Relaxed point defects in Zn2CuNiS4 (I-42m)

Each is one defect in a periodic cell, named by the atoms that it adds and removes. Nearby atoms may have rearranged, and its site needn't be the most stable one. Unless it was free, the lattice is the bulk crystal's, which may come from another functional.

One Cu vacancy (Cu5Ni6S24Zn12), relaxed in r2SCAN:
47
Lattice="-7.9054 -2.6314 -5.2824 7.9054 -2.6314 -5.2824 0 -10.5551 0.0149" pbc="T T T"
S 1.351 -14.471 -9.316
S -1.339 -11.887 -9.297
S 1.35 -9.204 -9.301
S -1.342 -6.621 -9.344
Zn -0.021 -7.878 -7.961
Zn -2.603 -5.291 -7.97
Zn 2.618 -5.243 -7.963
Zn 0.031 -13.203 -7.941
Zn -2.632 -10.548 -7.913
Zn 2.637 -10.549 -7.915
S 1.295 -6.559 -6.554
S -1.292 -3.967 -6.555
S -3.968 -11.834 -6.521
S 1.294 -11.839 -6.524
S -1.284 -9.244 -6.543
S 3.961 -9.231 -6.534
S -3.949 -6.569 -6.544
S 3.972 -3.978 -6.547
Ni -0.012 -10.545 -5.262
Ni 5.255 -10.546 -5.292
Cu -2.623 -7.909 -5.275
Cu 2.6 -7.909 -5.275
Cu 7.903 -7.909 -5.275
Ni -5.273 -5.276 -5.311
Ni -0.012 -5.273 -5.287
Ni 5.254 -5.272 -5.257
Cu -2.629 -2.631 -5.282
Cu 2.64 -2.631 -5.282
Ni -5.273 -10.542 -5.238
S -1.293 -11.851 -3.994
S 3.972 -11.84 -4.002
S 1.295 -9.259 -3.996
S -3.949 -9.249 -4.005
S -1.284 -6.574 -4.007
S 3.961 -6.587 -4.015
S -3.968 -3.984 -4.028
S 1.294 -3.98 -4.026
Zn 2.618 -10.575 -2.587
Zn -2.603 -10.527 -2.58
Zn -0.021 -7.939 -2.589
Zn -2.632 -5.27 -2.636
Zn 2.637 -5.269 -2.634
Zn 0.031 -2.614 -2.609
S -1.339 -3.931 -1.253
S -1.342 -9.197 -1.206
S 1.35 -6.614 -1.248
S 1.351 -1.347 -1.234
